Relaxed surfaces of Ta5SiB2 (I4/mcm)

Miller indices refer to the conventional cell with roughly a = 6.2 Å, c = 11.6 Å. A slab's termination, or an adsorbate's site, needn't be the most stable one. Unless it was free, the lattice is the bulk crystal's, which may come from another functional.

A (001) slab (8 B, 4 Si and 20 Ta atoms), relaxed in r2SCAN with the first 16 atoms held:
32
Lattice="6.2138 0 0 0 6.2138 0 0 0 25.1735" pbc="T T F"
Ta 0 0 10.339
B 2.377 0.73 10.339
B 5.484 2.377 10.339
Ta 3.107 3.107 10.339
B 0.73 3.837 10.339
B 3.837 5.484 10.339
Ta 4.148 1.041 11.945
Ta 1.041 2.066 11.945
Ta 5.173 4.148 11.945
Ta 2.066 5.173 11.945
Si 0 0 13.229
Si 3.107 3.107 13.229
Ta 2.066 1.041 14.512
Ta 5.173 2.066 14.512
Ta 1.041 4.148 14.512
Ta 4.148 5.173 14.512
Si 0 0 7.569
Si 3.107 3.107 7.569
Ta 4.204 1.097 8.747
Ta 1.097 2.01 8.747
Ta 5.117 4.204 8.747
Ta 2.01 5.117 8.747
Ta 0 0 16.132
B 3.815 0.709 16.131
B 0.709 2.398 16.131
Ta 3.107 3.107 16.132
B 5.505 3.815 16.131
B 2.398 5.505 16.131
Ta 2.042 1.065 17.677
Ta 5.148 2.042 17.677
Ta 1.065 4.172 17.677
Ta 4.172 5.148 17.677

A (001) slab (16 B, 8 Si and 40 Ta atoms), relaxed in r2SCAN:
64
Lattice="8.7877 0 0 0 8.7877 0 0 0 26.4572" pbc="T T F"
Si 0 0 7.576
Si 4.394 0 7.576
Ta 2.197 0.63 8.737
Ta 6.591 8.158 8.737
Ta 5.068 2.205 8.769
Ta 8.114 2.205 8.769
Ta 2.197 3.772 8.819
Ta 6.591 5.016 8.819
Ta 0.674 6.583 8.769
Ta 3.72 6.583 8.769
B 6.591 1.203 10.313
B 1.209 2.205 10.307
B 3.185 2.205 10.307
Ta 0 4.394 10.336
Ta 4.394 4.394 10.336
B 5.603 6.583 10.307
B 7.579 6.583 10.307
B 2.197 7.585 10.313
Ta 0 0 10.356
Ta 4.394 0 10.356
B 6.591 3.211 10.355
B 2.197 5.577 10.355
Ta 2.197 0.715 11.935
Ta 5.108 2.201 11.938
Ta 8.073 2.201 11.938
Ta 2.197 3.682 11.943
Ta 6.591 5.105 11.943
Ta 0.715 6.587 11.938
Ta 3.679 6.587 11.938
Ta 6.591 8.073 11.935
Si 0 0 13.224
Si 4.394 0 13.224
Si 0 4.394 13.233
Si 4.394 4.394 13.233
Ta 6.591 0.711 14.514
Ta 0.715 2.193 14.519
Ta 3.679 2.193 14.519
Ta 6.591 3.679 14.522
Ta 2.197 5.109 14.522
Ta 5.108 6.595 14.519
Ta 8.073 6.595 14.519
Ta 2.197 8.076 14.514
Ta 0 0 16.121
Ta 4.394 0 16.121
B 2.197 1.183 16.102
B 5.603 2.189 16.15
B 7.579 2.189 16.15
B 2.197 3.191 16.144
Ta 0 4.394 16.101
Ta 4.394 4.394 16.101
B 6.591 5.597 16.144
B 1.209 6.598 16.15
B 3.185 6.598 16.15
B 6.591 7.604 16.102
Ta 6.591 0.622 17.638
Ta 2.197 8.166 17.638
Ta 0.674 2.189 17.688
Ta 3.72 2.189 17.688
Ta 6.591 3.764 17.72
Ta 2.197 5.023 17.72
Ta 5.068 6.599 17.688
Ta 8.114 6.599 17.688
Si 0 4.394 18.881
Si 4.394 4.394 18.881

A (102) slab (20 B, 10 Si and 50 Ta atoms), relaxed in r2SCAN:
80
Lattice="6.2138 0 0 0 16.971 0 0 0 24.3573" pbc="T T F"
Ta 4.959 0.418 7.639
B 5.469 2.729 7.633
Ta 1.255 8.903 7.639
B 0.745 11.215 7.633
Ta 4.321 4.722 7.84
Ta 1.893 13.208 7.84
Ta 3.038 2.299 7.867
Si 0.009 6.559 7.877
Ta 3.176 10.785 7.867
Si 6.205 15.045 7.877
Ta 4.195 8.255 8.211
Ta 2.019 16.74 8.211
B 0.604 1.771 8.393
B 5.609 10.257 8.393
Ta 0.917 4.108 8.524
Ta 5.297 12.594 8.524
B 3.751 0.578 9.595
Ta 2.105 6.648 9.572
B 2.463 9.064 9.595
Ta 4.109 15.134 9.572
Ta 5.092 2.603 9.911
Ta 1.122 11.088 9.911
Ta 0.049 8.477 10.038
Ta 6.165 16.962 10.038
Si 3.052 4.251 10.068
Si 3.162 12.737 10.068
Ta 5.17 5.835 10.274
Ta 1.044 14.321 10.274
Ta 1.986 1.877 10.505
B 3.878 7.958 10.53
Ta 4.228 10.363 10.505
B 2.335 16.443 10.53
Ta 1.013 4.355 11.729
B 0.745 6.749 11.671
Ta 5.201 12.841 11.729
B 5.469 15.234 11.671
Ta 4.097 0.335 11.943
Ta 2.117 8.821 11.943
Si 6.179 1.968 12.179
Ta 3.107 6.21 12.179
Si 0.034 10.453 12.179
Ta 3.107 14.696 12.179
Ta 4.097 3.6 12.414
Ta 2.117 12.086 12.414
Ta 5.201 8.066 12.628
Ta 1.013 16.551 12.628
B 5.469 5.672 12.687
B 0.745 14.158 12.687
B 2.335 4.463 13.827
B 3.878 12.948 13.827
Ta 1.986 2.058 13.853
Ta 4.228 10.544 13.853
Ta 1.044 6.586 14.083
Ta 5.17 15.071 14.083
Ta 6.165 3.944 14.32
Si 3.162 8.169 14.29
Ta 0.049 12.429 14.32
Si 3.052 16.655 14.29
Ta 5.092 1.332 14.446
Ta 1.122 9.818 14.446
B 3.751 3.357 14.762
Ta 4.109 5.773 14.785
B 2.463 11.842 14.762
Ta 2.105 14.258 14.785
Ta 5.297 8.312 15.833
Ta 0.917 16.798 15.833
B 0.604 2.164 15.965
B 5.609 10.649 15.965
Ta 2.019 4.166 16.146
Ta 4.195 12.651 16.146
Ta 3.038 1.636 16.491
Si 6.205 5.861 16.48
Ta 1.893 7.698 16.517
Ta 3.176 10.122 16.491
Si 0.009 14.347 16.48
Ta 4.321 16.184 16.517
B 5.469 1.206 16.724
Ta 4.959 3.518 16.718
B 0.745 9.691 16.724
Ta 1.255 12.003 16.718

A (112) slab (12 B, 6 Si and 30 Ta atoms), relaxed in r2SCAN with the first 16 atoms held:
48
Lattice="7.2593 0 0 0 8.7877 0 0 0 24.7713" pbc="T T F"
Ta 0.84 6.591 10.948
Si 2.3 0 11.148
Si 2.3 4.394 11.148
B 5.93 5.558 11.148
B 5.93 7.623 11.148
Ta 3.76 6.591 11.348
B 5.305 2.197 11.97
Ta 7.208 0.724 12.12
Ta 7.208 3.669 12.12
Ta 2.883 2.197 12.501
Ta 4.6 0 12.897
Ta 4.6 4.394 12.897
Ta 6.317 6.591 13.292
Ta 1.992 5.118 13.674
Ta 1.992 8.063 13.674
B 3.895 6.591 13.824
Si 5.032 0.043 7.664
Ta 3.52 2.197 7.696
Si 5.032 4.351 7.664
B 1.424 1.299 7.822
B 1.424 3.094 7.822
Ta 6.472 2.197 7.961
Ta 2.619 5.044 8.602
B 0.841 6.591 8.601
Ta 2.619 8.138 8.602
Ta 5.436 6.591 8.982
Ta 7.254 4.439 9.284
Ta 7.254 8.743 9.284
Ta 1.722 2.197 9.938
Ta 4.634 0.732 10.192
Ta 4.634 3.662 10.192
B 6.565 2.197 10.314
Ta 5.433 2.197 14.454
Si 6.908 0.002 14.607
Si 6.908 4.392 14.607
B 3.249 1.146 14.65
B 3.249 3.248 14.65
Ta 1.1 2.197 14.78
B 2.683 6.591 15.453
Ta 4.554 5.062 15.556
Ta 4.554 8.12 15.556
Ta 0.195 6.591 15.911
Ta 1.942 4.41 16.45
Ta 1.942 8.772 16.45
Ta 3.628 2.197 16.729
Ta 6.613 0.906 16.98
Ta 6.613 3.488 16.98
B 1.309 2.197 17.176

A (110) slab (12 B, 6 Si and 30 Ta atoms), relaxed in r2SCAN with the first 16 atoms held:
48
Lattice="7.2593 0 0 -1.9404 6.9952 0 0 0 27.6414" pbc="T T F"
Ta 2.608 0.777 11.844
Ta 0.052 2.721 11.844
Ta 0 0 12.568
Si 4.959 1.749 12.568
Ta 2.659 3.498 12.568
Si 0.36 5.246 12.568
Ta 5.267 4.275 13.293
Ta 2.711 6.218 13.293
B 1.33 1.749 13.733
Ta 6.42 1.549 14.765
Ta 3.499 1.949 14.765
Ta 0.943 3.893 14.765
B 3.364 4.425 14.765
B 4.614 6.068 14.765
Ta -0.224 6.6 14.765
B 1.33 1.749 15.798
Ta 5.164 4.353 7.683
Ta 2.814 6.14 7.683
Si 4.959 1.749 8.034
Si 0.36 5.246 8.034
Ta 0.035 0.046 8.122
Ta 2.624 3.451 8.122
Ta 2.663 0.735 9.001
Ta -0.003 2.762 9.001
B 3.989 5.246 9.436
Ta 5.55 0.409 10.353
B 0.701 0.922 10.362
B 1.958 2.576 10.362
Ta 4.368 3.088 10.353
Ta 1.808 5.035 10.353
Ta -1.089 5.458 10.353
B 3.989 5.246 11.383
Ta 5.276 4.268 16.232
Ta 2.702 6.225 16.232
Ta 0.015 0.02 16.932
Ta 2.644 3.478 16.932
Si 4.959 1.749 16.972
Si 0.36 5.246 16.972
Ta 2.639 0.754 17.869
Ta 0.021 2.744 17.869
B 3.989 5.246 18.005
Ta 5.698 0.379 19.1
B 0.716 0.942 19.131
B 1.943 2.556 19.131
Ta 4.22 3.118 19.1
Ta 1.877 4.9 19.1
Ta -1.158 5.592 19.1
B 3.989 5.246 19.814

A (114) slab (20 B, 10 Si and 50 Ta atoms), relaxed in r2SCAN with the first 32 atoms held:
80
Lattice="8.7877 0 0 4.3938 10.5174 0 0 0 27.2397" pbc="T T F"
B 6.591 5.377 11.448
Ta 2.197 2.402 11.482
Ta 6.591 7.837 11.751
B 3.229 4.514 12.015
B 9.952 4.514 12.015
Ta 6.591 1.191 12.278
Ta 10.985 6.627 12.547
B 6.591 3.652 12.582
Ta 5.118 10.478 13.087
Ta 8.063 10.478 13.087
Ta 4.394 2.679 13.222
Ta 8.788 2.679 13.222
Si 4.394 7.937 13.222
Si 8.788 7.937 13.222
Ta 5.118 5.396 13.356
Ta 8.063 5.396 13.356
B 2.197 1.706 13.862
Ta 10.985 9.248 13.896
Ta 2.197 4.166 14.165
B 5.558 0.843 14.429
B 7.623 0.843 14.429
Ta 6.591 8.037 14.692
Ta 6.591 2.956 14.961
B 6.591 10.498 14.996
Ta 3.669 6.807 15.501
Ta 9.512 6.807 15.501
Si 4.394 4.266 15.636
Si 8.788 4.266 15.636
Ta 4.394 9.525 15.636
Ta 8.788 9.525 15.636
Ta 0.724 1.725 15.77
Ta 3.669 1.725 15.77
Ta 6.591 8.695 7.606
B 2.197 0.465 7.916
Si 4.423 4.799 8.433
Si 8.758 4.799 8.433
Ta 3.805 7.345 8.361
Ta 9.376 7.345 8.361
Ta 4.393 10.047 8.353
Ta 8.789 10.047 8.353
Ta 3.555 2.179 8.692
Ta 9.627 2.179 8.692
Ta 6.591 6.105 9.112
B 10.985 8.974 9.065
Ta 6.591 0.981 9.4
B 5.55 8.239 9.636
B 7.631 8.239 9.636
Ta 2.197 4.866 9.756
B 10.985 7.345 10.137
Ta 6.591 10.306 10.22
Ta 5.082 3.611 10.702
Ta 8.099 3.611 10.702
Si 4.4 1.085 10.846
Si 8.782 1.085 10.846
Ta 4.392 6.355 10.805
Ta 8.79 6.355 10.805
Ta 9.51 9.075 10.937
Ta 12.459 9.075 10.937
Ta 6.591 5.599 16.228
B 10.985 8.535 16.327
Ta 6.591 0.522 16.699
B 5.561 7.665 16.833
B 7.62 7.665 16.833
Ta 2.197 4.423 16.974
Ta 6.591 9.785 17.309
B 10.985 6.819 17.378
Ta 5.044 3.154 17.935
Ta 8.138 3.154 17.935
Si 4.361 0.557 18.076
Si 8.821 0.557 18.076
Ta 4.416 5.827 18.073
Ta 8.766 5.827 18.073
Ta 3.731 8.485 18.146
Ta 9.45 8.485 18.146
Ta 2.197 2.02 18.512
B 6.591 4.855 18.495
Ta 6.591 7.226 18.872
B 3.071 4.05 19.1
B 10.111 4.05 19.1
Ta 10.985 6.193 19.566

A (213) slab (20 B, 10 Si and 50 Ta atoms), relaxed in r2SCAN with the first 27 atoms held:
80
Lattice="7.2593 0 0 2.6595 13.6377 0 0 0 25.607" pbc="T T F"
Ta 7.259 12.741 10.831
Ta 2.883 1.328 11.012
Ta 7.208 2.849 11.021
Ta 3.76 5.87 11.024
B 5.93 6.92 11.095
B 6.554 10.379 11.163
Si 2.3 8.045 11.394
Ta 4.651 11.841 11.396
Ta 4.6 3.35 11.957
Ta 7.208 8.496 12.519
Si 9.559 12.292 12.521
B 5.305 9.958 12.752
B 5.93 13.418 12.82
Ta 5.44 0.829 12.891
Ta 1.992 3.851 12.894
Ta 6.317 5.372 12.903
Ta 4.6 7.597 13.084
Ta 1.101 0.727 13.278
B 3.27 1.776 13.349
Ta 2.883 9.822 13.266
Ta 7.208 11.343 13.274
B 3.895 5.236 13.417
Si 6.9 2.901 13.648
Ta 1.992 6.697 13.649
Ta 4.6 11.844 14.211
Ta 4.548 3.352 14.773
Si 6.9 7.148 14.775
Ta 7.238 0.069 7.559
Si 5.028 8.933 8.026
Ta 2.566 5.23 8.222
B 7.976 6.554 8.379
Ta 4.672 0.49 8.471
Ta 1.718 2.064 8.535
Ta 7.284 4.251 8.499
B 8.652 10.143 8.489
Ta 3.515 10.988 8.599
Ta 5.528 6.42 8.776
Ta 2.604 8.045 8.778
B 8.627 12.01 8.786
B 6.547 1.858 8.928
Ta 6.446 11.027 8.879
Si 4.925 13.157 8.979
Ta 4.666 3.383 9.214
Ta 7.237 8.484 9.581
Si 2.31 3.803 10.324
Ta 9.888 13.623 10.258
B 5.325 1.457 10.512
B 5.962 4.909 10.551
Ta 8.101 5.968 10.689
Ta 4.626 8.988 10.651
Ta 8.966 10.516 10.738
B 2.643 4.846 14.998
B 3.267 8.256 15.097
Ta 9.241 12.359 15.143
Ta 3.683 0.217 15.176
Ta 5.433 9.312 15.17
Ta 1.934 2.448 15.346
Ta 7.474 4.7 15.427
Ta 4.572 6.201 15.512
Ta 8.362 9.223 15.481
B 3.238 10.289 15.618
B 1.221 0.09 15.66
Si 6.9 11.385 15.847
Ta 6.586 1.605 16.08
Ta 1.959 6.722 16.587
Ta 4.56 11.82 16.96
Si 4.175 2.037 17.13
B 2.721 13.293 17.155
B 7.876 3.257 17.32
Ta 2.764 4.206 17.266
Ta 6.598 7.129 17.388
Ta 3.676 8.779 17.4
Ta 5.705 4.18 17.571
Ta 7.557 13.169 17.564
Ta 1.766 1.114 17.678
B 7.823 5.05 17.688
Ta 9.197 10.951 17.652
B 8.469 8.645 17.799
Ta 6.64 9.961 17.946
Si 4.192 6.249 18.137

A (103) slab (16 B, 8 Si and 40 Ta atoms), relaxed in r2SCAN with the first 23 atoms held:
64
Lattice="6.2138 0 0 -3.1069 10.9667 0 0 0 27.9943" pbc="T T F"
Ta 4.148 6.051 11.816
B 0.73 2.829 11.925
Ta 1.041 5.18 12.356
Si 0 7.612 12.359
Ta 1.041 10.044 12.361
B 3.837 1.429 12.793
Ta -2.066 9.173 12.901
Ta 0 0.808 13.177
Ta 5.173 3.41 13.454
B 2.377 0.188 13.562
Ta 2.066 2.539 13.993
Si 3.107 4.972 13.996
Ta 2.066 7.404 13.998
B 2.377 9.755 14.43
Ta -1.041 6.533 14.538
Ta 0 9.135 14.814
Ta 4.148 0.77 15.091
B -2.377 8.514 15.199
Si 0 2.331 15.633
Ta 1.041 4.763 15.635
Ta -2.066 10.866 15.631
B 0.73 7.114 16.067
Ta 4.148 3.892 16.175
Ta -1.192 6.967 7.653
Ta 2.078 6.236 8.105
B -0.723 9.227 8.056
Ta 3.086 8.723 8.202
Ta 1.229 0.19 8.631
B 0.648 8.15 8.627
Si 3.141 1.95 9.018
Ta 4.162 4.407 9.139
Ta 0.947 10.41 9.178
Ta 1.114 3.532 9.642
B 3.8 6.748 9.581
Ta -0.004 6.093 9.897
B 2.389 5.49 10.3
Ta -1.087 8.664 10.262
Ta 5.178 1.704 10.711
Ta 2.04 7.839 10.728
Si 3.081 10.253 10.723
B -0.7 4.046 11.148
Ta 2.058 0.811 11.235
Ta 3.116 3.444 11.514
Ta 3.116 6.497 16.47
Ta 2.056 9.123 16.751
B -0.692 5.9 16.86
Ta -1.048 8.251 17.246
Ta 2.044 2.098 17.268
Si -0.019 10.655 17.271
Ta 5.128 1.266 17.731
B 2.391 4.45 17.714
Ta -0.004 3.828 18.066
B 3.812 3.191 18.422
Ta 1.127 6.402 18.418
Ta -2.15 10.489 18.799
Ta 4.196 5.547 18.876
Si 3.157 7.993 18.946
B 0.644 1.779 19.372
Ta 1.236 9.747 19.374
Ta 3.081 1.173 19.78
B 5.501 0.69 19.937
Ta 2.073 3.686 19.929
Ta 5.022 2.957 20.374
Si 0.042 5.223 20.466

A (211) slab (16 B, 8 Si and 40 Ta atoms), relaxed in r2SCAN with the first 25 atoms held:
64
Lattice="7.2593 0 0 -0.7191 11.3756 0 0 0 25.3902" pbc="T T F"
Ta 0.224 5.239 10.675
Si 1.581 11.292 10.827
Ta 1.992 2.525 11.135
Ta 3.932 10.115 11.12
Ta 2.78 7.032 11.426
Ta 4.6 1.529 11.503
Ta 5.701 7.402 11.58
Ta 7.208 0.533 11.871
Ta 4.548 4.318 11.885
Si 6.9 3.142 12.178
Ta 0.998 9.194 12.331
B 0.611 6.818 12.455
B 5.835 9.685 12.536
Ta 1.94 4.755 12.854
B 4.586 11.201 13.171
B 3.27 2.692 13.253
Ta 2.883 0.316 13.377
Si 4.24 6.368 13.529
Ta 6.592 5.192 13.822
Ta 3.932 8.978 13.837
Ta 5.44 2.109 14.127
Ta 6.54 7.981 14.205
Ta 1.101 2.478 14.282
Ta 1.889 6.985 14.573
Ta 6.489 10.771 14.587
Ta 4.678 3.206 7.57
B -0.151 9.699 7.922
Ta 4.921 10.231 8.044
B 5.883 1.063 8.106
Si 6.942 4.901 8.067
Ta 2.005 3.585 8.496
Ta 6.686 7.48 8.57
Ta 0.797 0.507 8.701
Ta 1.994 6.4 8.692
Ta 3.735 0.996 8.943
Ta 1.812 9.291 9.137
Ta 4.605 5.432 9.268
Si 4.208 8.054 9.364
Ta 6.327 2.75 9.618
B 5.916 0.365 9.815
B 3.931 3.22 9.827
Ta 6.529 9.678 10.206
B 2.626 4.765 10.451
B 0.649 7.615 10.537
Si 1.573 9.593 14.887
Ta 3.632 4.266 15.032
B 3.227 1.898 15.165
B 1.233 4.764 15.259
Ta 3.882 11.212 15.495
B 0.019 6.25 15.835
B 5.199 9.165 15.863
Ta 4.874 6.731 16.17
Si 6.92 1.481 16.338
Ta 6.5 4.104 16.454
Ta 2.061 0.235 16.557
Ta 0.101 8.445 16.773
Ta 1.88 3.113 16.997
Ta 3.053 8.971 16.979
Ta 4.443 2.016 17.14
Ta 1.968 5.958 17.164
B 5.215 8.508 17.542
Si 4.163 4.579 17.618
Ta 5.472 10.664 17.65
B 3.286 11.172 17.771

A (100) slab (16 B, 8 Si and 40 Ta atoms), relaxed in r2SCAN:
64
Lattice="6.2138 0 0 0 11.5572 0 0 0 26.3031" pbc="T T F"
Ta 0.979 1.613 7.607
Ta 5.235 4.166 7.607
Ta 5.235 7.391 7.607
Ta 0.979 9.944 7.607
B 5.715 0 8.013
B 0.499 5.779 8.013
Ta 3.15 0 8.33
Ta 3.064 5.779 8.33
Si 3.107 2.889 8.408
Si 3.107 8.668 8.408
B 0.804 0 9.306
B 5.41 5.779 9.306
Ta 5.183 1.608 9.568
Ta 1.031 4.171 9.568
Ta 1.031 7.386 9.568
Ta 5.183 9.95 9.568
Ta 2.086 1.617 10.534
Ta 4.128 4.162 10.534
Ta 4.128 7.395 10.534
Ta 2.086 9.94 10.534
B 3.825 0 10.865
B 2.389 5.779 10.865
Ta 0.013 0 11.615
Si 0 2.889 11.613
Ta 6.201 5.779 11.615
Si 0 8.668 11.613
B 2.382 0 12.307
B 3.832 5.779 12.307
Ta 4.145 1.615 12.629
Ta 2.069 4.164 12.629
Ta 2.069 7.393 12.629
Ta 4.145 9.943 12.629
Ta 1.038 1.615 13.674
Ta 5.176 4.164 13.674
Ta 5.176 7.393 13.674
Ta 1.038 9.943 13.674
B 5.489 0 13.996
B 0.725 5.779 13.996
Ta 3.119 0 14.688
Si 3.107 2.889 14.69
Ta 3.094 5.779 14.688
Si 3.107 8.668 14.69
B 0.718 0 15.438
B 5.495 5.779 15.438
Ta 5.193 1.617 15.77
Ta 1.021 4.162 15.77
Ta 1.021 7.395 15.77
Ta 5.193 9.94 15.77
Ta 2.076 1.608 16.735
Ta 4.138 4.171 16.735
Ta 4.138 7.386 16.735
Ta 2.076 9.95 16.735
B 3.911 0 16.997
B 2.303 5.779 16.997
Si 0 2.889 17.895
Si 0 8.668 17.895
Ta 0.043 0 17.973
Ta 6.171 5.779 17.973
B 2.608 0 18.291
B 3.606 5.779 18.291
Ta 4.086 1.613 18.696
Ta 2.128 4.166 18.696
Ta 2.128 7.391 18.696
Ta 4.086 9.944 18.696

A (310) slab (24 B, 12 Si and 60 Ta atoms), relaxed in r2SCAN:
96
Lattice="11.3983 0 0 -5.5392 9.9619 0 0 0 25.7666" pbc="T T F"
B 9.691 1.004 7.622
Ta 0.116 4.937 7.765
Ta -2.626 6.317 7.789
Ta 1.601 7.461 7.765
Ta -0.938 9.187 7.789
Si 3.108 1.413 7.892
Ta 4.603 3.997 7.935
Si 6.135 6.559 7.892
Ta -3.756 8.913 7.865
B 2.474 5.249 8.062
Ta 7.536 0.461 8.287
Ta 0.469 1.451 8.35
B 6.875 2.66 8.269
Ta 9.118 3.152 8.287
Ta 4.819 8.847 8.35
B -0.56 7.033 8.599
B -2.09 7.933 9.433
Ta 2.402 3.394 9.538
Ta 4.06 6.213 9.538
Ta 5.21 1.762 9.571
Ta 6.851 4.552 9.571
B 7.568 2.253 9.93
Si -0.225 3.479 9.904
Si 2.709 8.467 9.904
Ta 9.707 0.995 9.983
Ta 1.226 5.983 9.973
B -5.062 9.681 9.953
Ta 2.81 0.191 10.252
Ta -1.571 5.749 10.316
Ta 7.057 7.413 10.252
Ta 0.071 8.542 10.316
B 4.576 4.013 10.385
B 2.994 4.943 11.333
Ta 7.48 0.435 11.575
Ta 0.547 1.538 11.568
Ta 9.114 3.213 11.575
Ta 4.781 8.736 11.568
Si 4.847 0.516 11.908
Ta 6.305 2.996 11.892
Si 7.764 5.475 11.908
Ta -2.154 7.971 11.93
B -4.271 9.216 11.868
B 0.001 6.703 12.001
Ta 3.526 2.763 12.206
Ta 0.706 4.403 12.213
Ta 5.158 5.538 12.206
Ta 2.354 7.206 12.213
B 9.669 1.017 12.431
B 8.047 1.971 13.336
Ta 2.791 0.225 13.561
Ta -1.576 5.745 13.554
Ta 7.018 7.413 13.561
Ta 0.072 8.548 13.554
Ta 2.932 4.979 13.836
B 0.777 6.247 13.766
Si 1.471 2.473 13.858
B 5.049 3.734 13.898
Si 4.413 7.475 13.858
Ta -5.527 9.955 13.875
Ta 5.77 1.45 14.198
Ta -1.163 2.554 14.191
Ta 7.395 4.214 14.198
Ta 3.062 9.737 14.191
B -2.216 8.007 14.434
B -3.798 8.938 15.381
Ta 3.507 2.797 15.515
Ta 0.707 4.409 15.45
Ta 5.119 5.537 15.515
Ta 2.349 7.202 15.45
B 10.147 0.736 15.837
Ta 8.009 1.994 15.784
B 5.84 3.269 15.813
Ta -0.448 6.967 15.794
Si -1.931 4.483 15.862
Si 1.002 9.471 15.862
Ta 1.107 1.227 16.195
Ta -3.282 6.737 16.229
Ta 5.325 8.398 16.195
Ta -1.624 9.557 16.229
B 2.868 5.017 16.334
B 1.338 5.917 17.167
Ta 5.848 1.538 17.417
Ta 7.357 4.104 17.417
B 10.84 0.328 17.498
Ta -1.219 2.528 17.48
Ta 3.058 9.799 17.48
B -1.696 7.702 17.704
Ta -3.825 8.954 17.832
Si 3.209 1.576 17.874
Ta 4.534 4.038 17.902
Si 6.041 6.392 17.874
Ta 1.716 3.763 17.977
Ta -0.823 5.489 18.001
Ta 3.404 6.633 17.977
Ta 0.662 8.014 18.001
B 8.024 1.984 18.145

A (105) slab (20 B, 10 Si and 50 Ta atoms), relaxed in r2SCAN with the first 33 atoms held:
80
Lattice="6.2138 0 0 -3.1069 16.5746 0 0 0 26.9327" pbc="T T F"
Si 0 10.861 11.3
Ta -1.041 6.525 11.543
B 5.484 1.801 11.587
Ta 3.107 1.117 11.842
Ta 1.041 13.244 11.783
Ta 2.066 5.565 11.9
B 0.73 0.433 12.096
Ta -2.066 12.284 12.14
Si 3.107 7.949 12.383
Ta 4.148 3.613 12.626
B 0.73 15.464 12.67
Ta 2.066 10.332 12.866
Ta 3.107 14.78 12.925
Ta 1.041 2.653 12.983
Ta -1.041 9.372 13.223
B -0.73 14.096 13.179
Si 0 5.037 13.466
Ta 5.173 0.701 13.709
B 2.377 12.552 13.753
Ta 1.041 7.42 13.949
Ta 0 11.868 14.008
Ta -1.041 16.316 14.067
Ta 4.148 6.46 14.306
B 3.837 11.184 14.262
Si 3.107 2.125 14.55
B 0.73 9.64 14.837
Ta 1.041 14.364 14.793
Ta 2.066 4.508 15.032
Ta 3.107 8.956 15.091
Ta -2.066 13.404 15.15
B -0.73 8.272 15.346
Ta 5.173 3.548 15.39
Si 3.107 15.787 15.633
Ta 4.311 8.214 7.646
Ta 1.001 7.39 7.931
Ta 0.023 9.845 8.538
B 3.821 10.372 8.475
Ta 5.19 5.423 8.617
B 2.462 9.195 8.81
Ta 2.017 4.51 8.951
Si 3.087 0.188 9.235
Ta -1.24 12.139 9.407
B -0.696 7.64 9.499
Ta 4.184 2.486 9.657
Ta 3.116 6.926 9.676
Ta 2.157 11.305 9.827
Ta 1.08 1.618 10.004
B 0.726 6.283 9.962
Si 3.064 13.783 10.179
B 3.808 4.695 10.509
Ta 4.19 9.388 10.534
Ta 2.009 16.144 10.733
Ta 0.005 4.043 10.759
Ta 1.064 8.495 10.834
B 2.408 3.362 10.992
Ta -1.122 15.247 11.016
Ta 1.986 11.404 15.912
B 2.404 6.707 15.96
Ta 1.063 1.572 16.098
Ta -0.001 6.019 16.157
Ta -1.104 10.512 16.193
Ta 4.188 0.678 16.394
B 3.814 5.383 16.428
Si -0.043 12.86 16.746
B 0.719 3.783 16.983
Ta 1.091 8.455 16.973
Ta -0.954 15.328 17.1
Ta 3.11 3.121 17.252
Ta 4.215 7.625 17.295
B 5.516 2.414 17.438
Ta 1.874 14.49 17.514
Si 3.094 9.909 17.698
Ta 2.014 5.535 18.002
B 2.456 0.85 18.112
Ta 5.163 4.633 18.34
Ta 0.022 0.208 18.394
B 0.717 16.256 18.446
Si 0.009 6.947 18.775
Ta 1.024 2.621 18.988
Ta 4.299 1.821 19.284
